Relaxed point defects in CuNbO3 (C2/m)

Each is one defect in a periodic cell, named by the atoms that it adds and removes. Nearby atoms may have rearranged, and its site needn't be the most stable one. Unless it was free, the lattice is the bulk crystal's, which may come from another functional.

Mo in place of one Cu atom (Cu15MoNb16O48, atomic moments summing to 0.9 μB), loosely relaxed in r2SCAN:
80
Lattice="0.0827 -8.5512 -6.7457 -0.0827 -8.5512 6.7457 -9.4621 0 -6.7852" pbc="T T T"
O -8.104 -8.723 -10.666
Nb -9.242 -7.019 -10.331
O -6.095 -7.328 -9.577
O -5.869 -9.986 -9.279
O -8.538 -10.011 -8.383
Nb -7.061 -8.673 -8.397
O -8.472 -7.192 -8.447
Cu -6.816 -12.648 -8.182
Cu -2.044 -8.579 -8.164
Cu -6.809 -4.266 -8.198
Cu -9.446 -7.269 -6.874
O -7.926 -12.362 -6.778
Cu -9.444 -9.949 -6.77
O -6.234 -8.52 -6.781
Cu -4.759 -5.699 -6.812
Cu -4.554 -11.421 -6.698
O -3.016 -8.673 -6.651
O -7.862 -4.244 -6.741
O -5.728 -14.088 -5.41
Cu -2.618 -4.424 -5.368
Cu -7.328 -8.53 -5.342
Nb -7.11 -12.492 -5.15
O -0.948 -10.087 -5.154
O -0.913 -7.207 -5.197
O -5.649 -5.733 -5.18
O -5.577 -11.248 -5.144
Nb -7.039 -4.233 -5.114
O -5.586 -2.88 -5.145
Nb -2.426 -8.607 -4.923
Mo -6.927 -15.736 -4.683
O -8.073 -14.138 -4.393
O -3.538 -7.193 -4.159
O -8.177 -5.628 -4.191
O -8.228 -2.975 -4.168
O -8.237 -11.372 -4.092
O -3.533 -9.923 -3.994
O -3.531 -12.809 -3.783
O -8.216 -8.518 -3.729
O -3.458 -4.334 -3.747
Nb -9.422 -6.841 -3.591
Nb -4.814 -14.499 -3.522
Nb 0.04 -10.341 -3.444
Nb -4.777 -6.019 -3.352
Nb -4.679 -2.607 -3.253
Nb -4.815 -11.05 -3.17
O -6.021 -12.773 -3.068
O -1.164 -8.595 -3.053
O -5.94 -4.296 -2.989
O -1.237 -14.309 -2.746
O -0.993 -5.635 -2.717
O -1.189 -11.519 -2.613
O -1.205 -2.864 -2.579
O -6.016 -7.161 -2.487
O -5.998 -9.847 -2.33
Nb -2.332 -12.978 -1.914
Nb -2.175 -4.463 -1.88
O -3.948 -14.311 -1.685
O -3.733 -5.784 -1.655
O -3.797 -11.472 -1.565
O -8.676 -7.072 -1.642
O -3.742 -2.921 -1.579
O -8.616 -9.881 -1.546
Cu -2.054 -8.589 -1.462
Nb -7.212 -8.417 -1.544
O -1.807 -13.07 -0.169
Cu -4.753 -5.491 -0.158
Cu -0.197 -15.746 -0.101
O -1.696 -4.45 -0.115
Cu -4.705 -11.6 0.041
O -3.037 -8.671 0.032
Cu -0.139 -1.381 -0.01
O -6.805 -8.129 0.268
Cu -2.713 -4.288 1.362
O -0.929 -7.177 1.512
O -0.91 -9.968 1.615
Nb -2.488 -8.59 1.762
O -3.659 -7.153 2.438
O -3.571 -9.943 2.622
Nb -0.099 -10.203 3.441
O -1.316 -8.536 3.722

Mo in place of one Cu atom (Cu15MoNb16O48, charge +2, atomic moments summing to 2.7 μB), loosely relaxed in r2SCAN:
80
Lattice="0.0827 -8.5512 -6.7457 -0.0827 -8.5512 6.7457 -9.4621 0 -6.7852" pbc="T T T"
O -8.17 -8.6 -10.633
Nb -9.362 -10.264 -10.255
O -6.014 -7.221 -9.725
O -5.867 -9.938 -9.364
Nb -7.018 -8.586 -8.547
O -8.497 -9.919 -8.397
O -8.492 -7.103 -8.43
Cu -6.761 -12.801 -8.173
Cu -2.053 -8.533 -8.158
Cu -6.771 -4.358 -8.213
O -6.352 -8.408 -6.873
Cu -9.438 -9.86 -6.794
Cu -9.441 -7.2 -6.826
Cu -4.663 -5.677 -6.756
O -7.708 -12.714 -6.656
Cu -4.693 -11.51 -6.74
O -3.147 -8.517 -6.712
O -7.764 -4.368 -6.723
Cu -7.345 -8.476 -5.36
O -5.66 -14.342 -5.248
O -0.927 -7.142 -5.166
O -5.609 -5.732 -5.164
O -5.634 -2.872 -5.187
O -5.652 -11.429 -5.148
O -0.941 -9.985 -5.148
Nb -2.407 -8.531 -5.054
Mo -6.884 -16.044 -4.966
Nb -7.09 -4.33 -5.041
Nb -7.179 -12.756 -4.924
O -8.106 -14.515 -4.319
O -8.224 -5.682 -4.169
O -8.247 -2.939 -4.194
O -8.366 -11.561 -4.062
O -3.504 -9.928 -4.121
O -3.488 -7.2 -4.109
O -3.489 -12.831 -3.802
O -3.502 -4.271 -3.757
O -8.226 -8.552 -3.743
Nb -4.58 -14.526 -3.363
Nb -4.749 -11.084 -3.357
Nb -4.728 -5.991 -3.358
Nb -4.7 -2.563 -3.439
Nb -0.102 -6.845 -3.301
O -5.959 -12.874 -3.063
O -1.176 -8.509 -2.969
O -5.957 -4.288 -3.017
O -1.244 -14.19 -2.694
O -1.176 -5.501 -2.681
O -1.167 -11.382 -2.554
O -1.314 -2.857 -2.62
O -6.001 -9.939 -2.506
O -5.992 -7.138 -2.547
Nb -2.25 -12.779 -1.793
Nb -7.166 -8.522 -1.793
Nb -2.394 -4.231 -1.656
O -3.81 -14.324 -1.607
O -3.829 -11.491 -1.615
O -8.65 -9.964 -1.593
O -8.681 -7.137 -1.638
O -3.727 -5.73 -1.59
O -3.832 -2.842 -1.578
Cu -2.099 -8.553 -1.387
O -1.662 -12.901 -0.085
O -1.522 -4.207 -0.055
Cu -0.135 -15.753 -0.043
Cu -4.767 -11.583 -0.021
O -3.228 -8.644 0.018
O -6.779 -8.342 0.046
Cu -4.719 -5.608 -0.039
Cu -0.161 -1.376 -0.038
Cu -2.665 -12.877 1.41
Cu -2.652 -4.24 1.353
O -0.949 -7.154 1.54
O -0.923 -9.97 1.574
Nb -2.402 -8.589 1.64
O -3.52 -7.177 2.544
O -3.538 -9.906 2.6
Nb -0.055 -6.829 3.336
Nb -0.136 -10.247 3.46
O -1.295 -8.545 3.74

Mo in place of one Cu atom (Cu15MoNb16O48, charge +4, atomic moments summing to 0.9 μB), loosely relaxed in r2SCAN:
80
Lattice="0.0827 -8.5512 -6.7457 -0.0827 -8.5512 6.7457 -9.4621 0 -6.7852" pbc="T T T"
O -8.17 -8.6 -10.514
Nb -9.406 -10.301 -10.162
O -5.937 -7.165 -9.439
O -5.845 -9.947 -9.324
Nb -6.994 -8.594 -8.533
O -8.538 -9.894 -8.358
O -8.455 -7.018 -8.429
Cu -2.14 -8.655 -8.246
Cu -6.829 -4.314 -8.217
Cu -6.765 -12.838 -8.1
Cu -4.614 -11.432 -6.794
Cu -9.456 -9.727 -6.778
O -6.456 -8.478 -6.808
Cu -9.449 -7.062 -6.85
O -7.956 -12.939 -6.695
O -3.091 -8.642 -6.727
Cu -4.715 -5.636 -6.75
O -7.812 -4.382 -6.702
Mo -9.261 -14.499 -6.468
Cu -7.381 -8.372 -5.267
O -0.889 -7.102 -5.325
Cu -7.28 -0.118 -5.302
O -5.607 -14.17 -5.191
O -5.563 -11.311 -5.212
O -5.672 -5.744 -5.154
O -5.693 -2.905 -5.178
O -0.882 -9.977 -5.129
Nb -2.349 -8.538 -5.086
Nb -6.948 -12.653 -5.025
Nb -7.138 -4.33 -5.021
O -8.394 -14.372 -4.705
O -3.507 -7.234 -4.155
O -8.209 -11.47 -4.143
O -3.412 -9.925 -4.089
O -8.274 -2.947 -4.111
O -8.258 -5.641 -4.039
O -3.511 -4.334 -3.844
O -3.422 -12.821 -3.712
O -8.267 -8.404 -3.638
Nb -4.735 -14.581 -3.386
Nb -4.724 -6.026 -3.391
Nb -4.759 -2.638 -3.395
Nb -4.586 -11.124 -3.347
Nb 0.037 -6.883 -3.309
O -6.027 -12.826 -3.092
O -1.181 -8.449 -3.057
O -5.948 -4.283 -2.962
O -1.146 -5.564 -2.762
O -1.206 -2.89 -2.66
O -1.26 -14.218 -2.639
O -5.916 -9.981 -2.575
O -1.214 -11.432 -2.451
O -6.073 -7.069 -2.524
Nb -7 -8.631 -1.821
Nb -2.326 -4.299 -1.763
Nb -2.31 -12.873 -1.745
O -3.854 -14.223 -1.598
O -8.649 -9.844 -1.61
O -3.767 -5.715 -1.614
O -3.756 -2.868 -1.645
O -3.777 -11.452 -1.542
Cu -2.084 -8.443 -1.465
O -8.814 -6.933 -1.057
O -6.477 -8.611 -0.094
O -1.622 -4.333 -0.094
O -1.359 -13.327 -0.044
Cu -4.754 -11.541 0.017
O -3.069 -8.545 0.025
Cu -4.739 -5.591 -0.03
Cu -0.027 -1.367 0.027
Cu -2.641 -13.055 1.31
Cu -2.622 -4.298 1.411
O -1.011 -7.026 1.489
O -0.889 -9.874 1.6
Nb -2.526 -8.638 1.747
O -3.59 -10.049 2.463
O -3.564 -7.191 2.598
Nb -0.167 -6.841 3.16
Nb -0.054 -10.265 3.401
O -1.318 -8.536 3.71

Co in place of one Cu atom (CoCu15Nb16O48, charge +2, atomic moments summing to 4 μB), loosely relaxed in r2SCAN:
80
Lattice="0.0827 -8.5512 -6.7457 -0.0827 -8.5512 6.7457 -9.4621 0 -6.7852" pbc="T T T"
O -8.19 -8.548 -10.519
Nb -9.418 -10.29 -10.157
O -5.903 -9.923 -9.396
O -5.925 -7.143 -9.372
Nb -7.015 -8.553 -8.544
O -8.524 -9.949 -8.372
O -8.523 -7.12 -8.368
Cu -6.776 -12.817 -8.174
Cu -1.995 -8.491 -8.17
Cu -6.78 -4.286 -8.167
Cu -4.709 -11.497 -6.772
Cu -9.451 -9.881 -6.778
O -6.367 -8.559 -6.846
Cu -4.683 -5.619 -6.768
Cu -9.453 -1.346 -6.779
O -7.823 -12.83 -6.715
O -2.976 -8.512 -6.68
O -7.838 -4.274 -6.715
Cu -7.369 -8.546 -5.364
O -5.643 -14.248 -5.179
O -5.65 -11.438 -5.183
O -0.854 -9.963 -5.161
O -0.863 -7.153 -5.17
O -5.634 -5.685 -5.187
O -5.64 -2.867 -5.191
Nb -7.149 -12.839 -5.023
Nb -2.386 -8.575 -4.96
Nb -7.128 -4.272 -5.041
O -8.25 -14.244 -4.194
O -3.474 -9.988 -4.181
O -8.221 -5.659 -4.159
O -8.235 -2.901 -4.159
O -8.244 -11.465 -4.14
O -3.471 -7.179 -4.121
O -3.497 -12.846 -3.778
O -8.257 -8.545 -3.771
O -3.499 -4.274 -3.776
Nb -4.724 -14.557 -3.4
Nb -4.737 -11.149 -3.395
Nb -4.725 -5.976 -3.401
Nb -4.734 -2.563 -3.397
Nb 0.029 -6.822 -3.336
O -5.97 -12.838 -3.012
O -1.209 -8.547 -3.013
O -5.964 -4.266 -3.016
O -1.212 -14.21 -2.617
O -1.232 -11.444 -2.625
O -5.968 -9.939 -2.635
O -6.014 -7.121 -2.64
O -1.239 -5.632 -2.646
O -1.239 -2.877 -2.605
Nb -7.075 -8.552 -1.837
Nb -2.323 -12.835 -1.748
Nb -2.342 -4.269 -1.74
O -3.813 -14.241 -1.605
O -3.817 -11.429 -1.609
O -8.596 -9.952 -1.619
O -8.623 -7.147 -1.619
O -3.825 -5.678 -1.6
O -3.831 -2.861 -1.602
Cu -2.103 -8.543 -1.422
O -1.619 -12.84 -0.068
O -6.499 -8.507 -0.111
O -1.622 -4.287 -0.069
Co 0 -15.844 0.006
Cu -4.764 -11.499 -0.024
Cu -0.014 -7.205 -0.005
Cu -4.77 -5.62 -0.013
O -3.113 -8.551 0.055
Cu -2.684 -12.832 1.381
Cu -7.473 -8.491 1.382
Cu -2.687 -4.294 1.378
O -0.928 -9.958 1.591
O -0.957 -7.129 1.58
Nb -2.443 -8.571 1.745
O -3.538 -9.968 2.58
O -3.554 -7.197 2.614
Nb -0.044 -6.818 3.338
Nb -0.045 -10.287 3.387
O -1.275 -8.549 3.735

Co in place of one Cu atom (CoCu15Nb16O48, charge +4, atomic moments summing to 4 μB), loosely relaxed in r2SCAN:
80
Lattice="0.0827 -8.5512 -6.7457 -0.0827 -8.5512 6.7457 -9.4621 0 -6.7852" pbc="T T T"
O -8.189 -8.548 -10.525
Nb -9.417 -10.279 -10.17
O -5.912 -9.931 -9.399
O -5.935 -7.138 -9.365
Nb -7.016 -8.558 -8.559
O -8.531 -9.952 -8.369
O -8.533 -7.125 -8.368
Cu -6.745 -12.819 -8.163
Cu -1.997 -8.494 -8.165
Cu -6.757 -4.291 -8.161
Co -9.454 -15.814 -6.772
Cu -4.712 -11.457 -6.773
Cu -9.445 -9.883 -6.776
O -6.386 -8.569 -6.848
Cu -4.68 -5.657 -6.768
Cu -9.447 -1.326 -6.779
O -7.791 -12.829 -6.713
O -2.987 -8.498 -6.683
O -7.812 -4.291 -6.715
Cu -7.385 -8.572 -5.37
O -5.634 -14.247 -5.176
O -5.646 -11.442 -5.186
O -0.85 -9.958 -5.17
O -0.867 -7.147 -5.176
O -5.628 -5.689 -5.189
O -5.633 -2.878 -5.195
Nb -7.156 -12.844 -5.002
Nb -2.382 -8.561 -4.968
Nb -7.135 -4.276 -5.024
O -8.246 -14.261 -4.203
O -3.462 -9.992 -4.193
O -8.232 -2.896 -4.164
O -8.243 -11.464 -4.133
O -3.469 -7.18 -4.117
O -8.21 -5.67 -4.149
O -3.496 -12.846 -3.778
O -8.254 -8.551 -3.774
O -3.501 -4.277 -3.779
Nb -4.729 -14.566 -3.392
Nb -4.736 -11.133 -3.399
Nb -9.5 -6.828 -3.433
Nb -4.73 -5.99 -3.401
Nb -4.734 -2.556 -3.401
Nb 0.027 -6.83 -3.342
O -5.971 -12.836 -3.012
O -1.209 -8.548 -3.011
O -5.965 -4.267 -3.015
O -1.246 -5.637 -2.656
O -1.211 -14.218 -2.609
O -1.238 -11.43 -2.633
O -5.975 -9.939 -2.633
O -6.018 -7.124 -2.639
O -1.249 -2.864 -2.601
Nb -2.314 -12.831 -1.771
Nb -7.08 -8.549 -1.828
Nb -2.338 -4.27 -1.768
O -3.819 -14.233 -1.604
O -3.826 -11.429 -1.612
O -8.595 -9.955 -1.612
O -8.614 -7.142 -1.613
O -3.839 -5.673 -1.599
O -3.844 -2.865 -1.604
Cu -2.086 -8.55 -1.417
O -1.654 -12.821 -0.071
O -6.487 -8.503 -0.106
O -1.663 -4.305 -0.074
Cu -4.766 -11.466 -0.028
Cu -0.01 -7.174 -0.001
Cu -4.778 -5.665 -0.014
O -3.084 -8.539 0.062
Cu -2.707 -12.817 1.375
Cu -7.468 -8.501 1.38
Cu -2.718 -4.299 1.369
O -0.916 -9.956 1.59
O -0.944 -7.132 1.586
Nb -2.443 -8.568 1.768
O -3.53 -9.983 2.566
O -3.551 -7.193 2.619
Nb -0.044 -10.28 3.395
O -1.275 -8.55 3.743

Co in place of one Cu atom (CoCu15Nb16O48, atomic moments summing to 2 μB), loosely relaxed in r2SCAN:
80
Lattice="0.0827 -8.5512 -6.7457 -0.0827 -8.5512 6.7457 -9.4621 0 -6.7852" pbc="T T T"
O -8.188 -8.584 -10.644
Nb -9.324 -10.246 -10.304
Nb -9.41 -6.9 -10.286
O -6.048 -7.197 -9.642
O -5.88 -9.893 -9.358
Nb -7.069 -8.534 -8.511
O -8.47 -9.947 -8.407
O -8.529 -7.131 -8.442
Cu -2.003 -8.588 -8.17
Cu -6.808 -4.346 -8.176
Cu -6.807 -12.758 -8.148
O -6.279 -8.357 -6.875
Cu -9.408 -9.891 -6.808
O -7.935 -12.644 -6.745
Cu -4.665 -11.503 -6.725
O -2.979 -8.631 -6.659
Cu -4.69 -5.688 -6.746
O -7.884 -4.36 -6.736
Cu -7.331 -8.467 -5.399
Cu -2.638 -4.359 -5.358
O -5.623 -14.243 -5.232
O -0.917 -10.029 -5.176
O -0.942 -7.168 -5.203
O -5.639 -5.741 -5.152
O -5.625 -2.899 -5.164
Nb -7.096 -12.795 -5.134
O -5.638 -11.375 -5.144
Nb -7.058 -4.311 -5.112
Co -6.99 -15.848 -4.925
Nb -2.462 -8.605 -4.911
O -8.193 -14.233 -4.264
O -8.203 -5.639 -4.16
O -8.207 -2.945 -4.202
O -8.195 -11.488 -4.115
O -3.533 -9.996 -4.082
O -3.547 -7.196 -4.132
O -8.231 -8.538 -3.792
O -3.489 -12.838 -3.737
O -3.481 -4.302 -3.737
Nb -9.434 -10.256 -3.454
Nb -9.473 -6.837 -3.514
Nb -4.692 -14.548 -3.324
Nb -4.851 -11.097 -3.257
Nb -4.77 -6.01 -3.289
Nb -4.748 -2.573 -3.315
O -1.218 -8.562 -3.053
O -5.97 -12.853 -3.013
O -5.961 -4.288 -2.98
O -1.228 -14.24 -2.7
O -1.149 -5.645 -2.694
O -1.134 -11.387 -2.578
O -1.176 -2.843 -2.613
O -6.013 -7.169 -2.518
O -5.991 -9.883 -2.429
Nb -2.242 -12.785 -1.903
Nb -2.247 -4.29 -1.866
O -3.848 -14.325 -1.604
O -3.834 -11.478 -1.588
O -8.602 -9.933 -1.59
Nb -7.197 -8.48 -1.578
O -8.659 -7.097 -1.638
O -3.767 -5.723 -1.603
O -3.824 -2.885 -1.592
Cu -2.075 -8.578 -1.445
Cu -0.158 -15.744 -0.079
O -1.794 -12.902 -0.142
Cu -0.007 -7.227 -0.063
O -1.74 -4.299 -0.117
Cu -0.129 -1.375 -0.052
Cu -4.761 -11.596 0.008
Cu -4.729 -5.577 -0.041
O -3.016 -8.622 0.074
O -6.705 -8.282 0.149
Cu -2.702 -4.276 1.395
O -0.937 -7.159 1.54
O -0.886 -9.976 1.575
Nb -2.454 -8.601 1.802
O -3.544 -10.001 2.599
O -3.573 -7.186 2.58
O -1.28 -8.553 3.713

Co in place of one Cu atom (CoCu15Nb16O48, charge -2, atomic moments summing to 2 μB), loosely relaxed in r2SCAN:
80
Lattice="0.0827 -8.5512 -6.7457 -0.0827 -8.5512 6.7457 -9.4621 0 -6.7852" pbc="T T T"
O -8.162 -8.549 -10.557
Nb -9.389 -10.264 -10.185
Nb -9.379 -6.851 -10.214
O -5.903 -9.908 -9.35
O -5.92 -7.187 -9.403
Nb -7.022 -8.53 -8.476
O -8.505 -9.96 -8.375
O -8.539 -7.132 -8.381
Cu -6.812 -12.841 -8.16
Cu -6.813 -4.286 -8.16
Cu -1.966 -8.552 -8.143
Cu -9.437 -9.868 -6.782
O -6.257 -8.477 -6.817
Cu -4.674 -5.61 -6.76
Cu -9.441 -1.273 -6.781
O -7.883 -12.838 -6.712
Cu -4.675 -11.52 -6.741
O -2.998 -8.597 -6.676
O -7.889 -4.289 -6.718
Cu -7.327 -8.531 -5.373
O -5.64 -14.243 -5.178
O -5.641 -11.41 -5.169
O -0.842 -9.991 -5.156
O -0.874 -7.108 -5.175
O -5.626 -5.685 -5.183
O -5.638 -2.862 -5.167
Nb -7.091 -12.816 -5.061
Nb -7.11 -4.278 -5.063
Nb -2.4 -8.589 -4.949
O -8.211 -14.196 -4.158
O -8.222 -11.476 -4.156
O -8.214 -5.652 -4.169
O -8.223 -2.917 -4.157
O -3.515 -9.942 -4.12
O -3.513 -7.208 -4.136
O -8.24 -8.562 -3.79
O -3.472 -12.842 -3.741
O -3.466 -4.282 -3.743
Nb -9.469 -6.857 -3.465
Nb -4.725 -14.553 -3.365
Nb -9.456 -10.269 -3.408
Nb -4.745 -6.002 -3.367
Nb -4.759 -11.126 -3.312
Nb -4.764 -2.576 -3.334
O -5.986 -12.834 -3.001
O -1.201 -8.553 -3.029
O -5.991 -4.281 -3.002
O -1.19 -14.213 -2.658
O -5.995 -7.197 -2.651
O -1.188 -11.442 -2.613
O -5.982 -9.909 -2.599
O -1.197 -5.676 -2.649
O -1.202 -2.879 -2.607
Nb -2.289 -12.848 -1.823
Nb -2.302 -4.302 -1.837
Nb -7.081 -8.537 -1.7
O -3.815 -14.273 -1.599
O -3.815 -11.429 -1.579
O -8.581 -9.977 -1.619
O -8.607 -7.115 -1.628
O -3.824 -5.712 -1.599
O -3.825 -2.883 -1.587
Cu -2.077 -8.564 -1.427
O -1.694 -12.878 -0.096
O -6.272 -8.482 -0.059
O -1.734 -4.324 -0.105
Co -0.007 -15.746 -0.008
Cu -4.754 -11.517 0.01
Cu -0.025 -7.23 -0.017
Cu -4.783 -5.626 -0.02
O -3.053 -8.611 0.07
Cu -7.47 -8.495 1.301
Cu -2.677 -12.853 1.399
Cu -2.686 -4.305 1.405
O -0.903 -9.983 1.594
O -0.946 -7.131 1.581
Nb -2.453 -8.597 1.793
O -3.581 -9.952 2.623
O -3.584 -7.207 2.608
O -1.28 -8.568 3.725

Co in place of one Cu atom (CoCu15Nb16O48, charge -1, atomic moments summing to 1.1 μB), loosely relaxed in r2SCAN:
80
Lattice="0.0827 -8.5512 -6.7457 -0.0827 -8.5512 6.7457 -9.4621 0 -6.7852" pbc="T T T"
O -8.162 -8.539 -10.567
Nb -9.361 -6.86 -10.257
O -5.899 -9.886 -9.362
O -5.942 -7.169 -9.399
Nb -7.054 -8.516 -8.482
O -8.488 -9.963 -8.379
O -8.52 -7.127 -8.384
Cu -6.789 -12.785 -8.154
Cu -6.802 -4.26 -8.158
Cu -1.988 -8.568 -8.116
Cu -9.418 -9.877 -6.773
O -6.289 -8.481 -6.829
Cu -4.721 -5.61 -6.765
Cu -9.437 -1.328 -6.784
O -7.869 -12.742 -6.714
Cu -4.65 -11.507 -6.734
O -3.115 -8.625 -6.699
O -7.883 -4.257 -6.716
Cu -7.337 -8.526 -5.369
O -5.66 -14.233 -5.184
O -5.621 -11.395 -5.163
O -0.849 -9.99 -5.171
O -0.899 -7.115 -5.178
O -5.678 -5.689 -5.184
O -5.623 -2.855 -5.168
Nb -7.093 -12.763 -5.063
Nb -7.098 -4.217 -5.069
Nb -2.41 -8.601 -5.017
O -8.227 -14.171 -4.172
O -8.218 -11.44 -4.15
O -8.224 -2.864 -4.185
O -3.478 -9.951 -4.104
O -3.525 -7.233 -4.143
O -8.223 -5.595 -4.133
O -8.249 -8.541 -3.787
O -3.474 -12.87 -3.741
O -3.476 -4.294 -3.74
Nb -9.429 -6.846 -3.476
Nb -4.757 -14.548 -3.387
Nb -9.485 -10.269 -3.373
Nb 0.03 -10.265 -3.389
Nb -4.744 -6.012 -3.402
Nb -4.728 -11.12 -3.306
Nb -4.762 -2.57 -3.286
O -5.98 -12.834 -3.003
O -1.173 -8.573 -3.019
O -5.977 -4.243 -3.002
O -6.006 -7.176 -2.652
O -1.209 -14.274 -2.638
O -1.179 -11.479 -2.609
O -5.958 -9.897 -2.613
O -1.188 -5.714 -2.638
O -1.202 -2.909 -2.612
Nb -2.297 -12.902 -1.816
Nb -2.299 -4.359 -1.836
Nb -7.064 -8.536 -1.704
O -3.848 -14.268 -1.602
O -3.783 -11.44 -1.576
O -8.556 -9.985 -1.615
O -8.6 -7.133 -1.621
O -3.839 -5.712 -1.605
O -3.804 -2.875 -1.587
Cu -2.048 -8.564 -1.424
O -1.716 -12.914 -0.093
O -6.259 -8.492 -0.06
O -1.731 -4.368 -0.106
Co -0.009 -15.807 -0.01
Cu -4.746 -11.516 0.002
Cu -0.019 -7.223 -0.019
Cu -4.806 -5.611 -0.031
O -2.98 -8.584 0.099
Cu -7.451 -8.479 1.302
Cu -2.684 -12.88 1.41
Cu -2.692 -4.318 1.401
O -0.898 -9.968 1.605
O -0.931 -7.151 1.595
Nb -2.454 -8.605 1.841
O -3.558 -10.006 2.595
O -3.58 -7.188 2.606
O -1.286 -8.576 3.748

Co in place of one Cu atom (CoCu15Nb16O48, charge +1, atomic moments summing to 2.9 μB), loosely relaxed in r2SCAN:
80
Lattice="0.0827 -8.5512 -6.7457 -0.0827 -8.5512 6.7457 -9.4621 0 -6.7852" pbc="T T T"
O -8.181 -8.574 -10.66
Nb -9.301 -10.241 -10.319
O -5.991 -7.249 -9.711
O -5.914 -9.894 -9.379
Nb -7.085 -8.513 -8.516
O -8.517 -7.084 -8.471
O -8.474 -9.928 -8.413
Cu -2.035 -8.575 -8.174
Cu -6.801 -4.369 -8.151
Cu -6.809 -12.777 -8.146
O -6.285 -8.34 -6.889
Cu -9.437 -7.2 -6.855
Cu -9.392 -9.876 -6.802
O -7.893 -12.66 -6.709
Cu -4.7 -11.504 -6.72
O -3.034 -8.619 -6.671
Cu -4.681 -5.685 -6.743
O -7.918 -4.417 -6.736
Cu -7.327 -8.464 -5.401
O -5.664 -14.302 -5.203
O -0.926 -10.006 -5.173
O -0.972 -7.158 -5.213
O -5.659 -2.89 -5.183
Nb -7.119 -12.812 -5.071
O -5.67 -11.422 -5.132
O -5.626 -5.743 -5.149
Nb -7.065 -4.34 -5.128
Co -6.881 -16.061 -4.881
Nb -2.47 -8.613 -4.943
O -8.146 -14.463 -4.409
O -8.211 -2.948 -4.226
O -3.556 -9.991 -4.093
O -3.527 -7.199 -4.102
O -8.195 -5.65 -4.149
O -8.272 -11.618 -4.035
O -8.219 -8.556 -3.785
O -3.492 -12.831 -3.747
O -3.501 -4.283 -3.746
Nb -9.479 -6.842 -3.515
Nb -0.054 -6.847 -3.47
Nb -9.43 -10.251 -3.421
Nb -4.636 -14.539 -3.32
Nb -4.747 -6.001 -3.293
Nb -4.793 -2.572 -3.347
Nb -4.852 -11.103 -3.244
O -5.971 -12.871 -2.997
O -1.185 -8.524 -3.045
O -5.97 -4.287 -2.984
O -1.21 -14.229 -2.695
O -1.143 -5.525 -2.743
O -1.126 -11.365 -2.592
O -1.223 -2.767 -2.574
O -6.008 -7.165 -2.533
O -6.008 -9.887 -2.447
Nb -2.226 -12.766 -1.904
Nb -2.315 -4.202 -1.827
O -3.833 -14.321 -1.593
O -3.831 -11.473 -1.587
O -8.58 -9.928 -1.574
Nb -7.189 -8.459 -1.6
O -8.655 -7.109 -1.627
O -3.765 -5.689 -1.582
O -3.86 -2.852 -1.588
Cu -2.04 -8.568 -1.436
Cu -0.192 -15.75 -0.094
O -1.779 -12.865 -0.142
O -1.726 -4.245 -0.109
Cu -4.78 -11.592 -0.003
Cu -4.746 -5.596 -0.013
Cu -0.122 -1.357 -0.044
O -2.985 -8.638 0.078
O -6.636 -8.234 0.13
Cu -2.717 -12.883 1.388
Cu -2.69 -4.26 1.4
O -0.909 -7.169 1.535
O -0.855 -9.981 1.589
Nb -2.43 -8.624 1.81
O -3.569 -9.992 2.588
O -3.527 -7.17 2.572
O -1.272 -8.556 3.728

Cr in place of one Cu atom (CrCu15Nb16O48, charge +3, atomic moments summing to 1.8 μB), loosely relaxed in r2SCAN:
80
Lattice="0.0827 -8.5512 -6.7457 -0.0827 -8.5512 6.7457 -9.4621 0 -6.7852" pbc="T T T"
Cr -8.603 -8.552 -12.292
O -8.098 -8.55 -10.564
Nb -9.34 -10.356 -9.925
Nb -9.338 -6.743 -9.929
O -5.819 -9.983 -9.407
O -5.818 -7.112 -9.396
Nb -6.768 -8.549 -8.561
O -8.347 -9.944 -8.321
O -8.347 -7.159 -8.325
Cu -6.766 -12.843 -8.156
Cu -6.759 -4.252 -8.16
Cu -4.7 -11.443 -6.763
Cu -9.38 -9.848 -6.797
O -6.224 -8.555 -6.832
Cu -9.384 -7.258 -6.803
Cu -4.7 -5.66 -6.759
O -7.81 -12.878 -6.69
O -7.783 -4.229 -6.682
O -2.667 -8.546 -6.568
Cu -2.548 -12.61 -5.395
Cu -2.558 -4.503 -5.4
Cu -7.257 -8.557 -5.334
O -5.636 -14.181 -5.202
O -5.631 -2.929 -5.201
O -5.615 -11.349 -5.138
O -0.481 -9.831 -5.14
O -0.485 -7.276 -5.141
O -5.607 -5.763 -5.129
Nb -7.148 -12.769 -4.998
Nb -7.149 -4.333 -4.98
Nb -2.346 -8.559 -4.784
O -8.242 -11.341 -4.268
O -8.233 -5.784 -4.279
O -3.368 -10.021 -4.13
O -3.38 -7.112 -4.107
O -8.232 -14.12 -4.045
O -8.242 -2.994 -4.035
O -3.469 -12.806 -3.785
O -3.473 -4.306 -3.785
O -8.212 -8.551 -3.743
Nb -4.643 -14.521 -3.529
Nb -4.644 -2.585 -3.523
Nb -4.792 -11.103 -3.324
Nb -4.783 -5.998 -3.324
O -5.942 -12.773 -3.006
O -1.101 -8.55 -2.976
O -5.945 -4.327 -3.001
O -1.28 -14.101 -2.816
O -1.292 -2.993 -2.82
O -1.195 -11.447 -2.451
O -5.979 -9.883 -2.479
O -5.976 -7.189 -2.43
O -1.181 -5.639 -2.449
Nb -7.317 -8.538 -1.885
Nb -2.402 -12.907 -1.697
O -8.737 -10.063 -1.7
O -8.745 -7.041 -1.704
Nb -2.398 -4.194 -1.686
O -3.848 -14.263 -1.628
O -3.768 -11.43 -1.578
O -3.756 -5.668 -1.573
O -3.845 -2.835 -1.628
Cu -1.992 -17.092 -1.434
Cu -2.085 -8.552 -1.412
Cu -0.243 -15.033 -0.136
O -1.542 -13.397 -0.103
O -3.282 -8.561 -0.061
O -1.532 -3.707 -0.095
Cu -0.241 -2.07 -0.137
Cu -4.719 -11.563 -0.007
Cu -4.717 -5.54 -0.005
O -7.412 -8.56 0.072
O -0.979 -9.957 1.477
O -0.988 -7.143 1.471
Nb -2.445 -8.556 1.554
O -3.515 -9.926 2.518
O -3.518 -7.186 2.514
Nb -0.148 -10.298 3.311
Nb -0.153 -6.806 3.299
O -1.282 -8.551 3.664
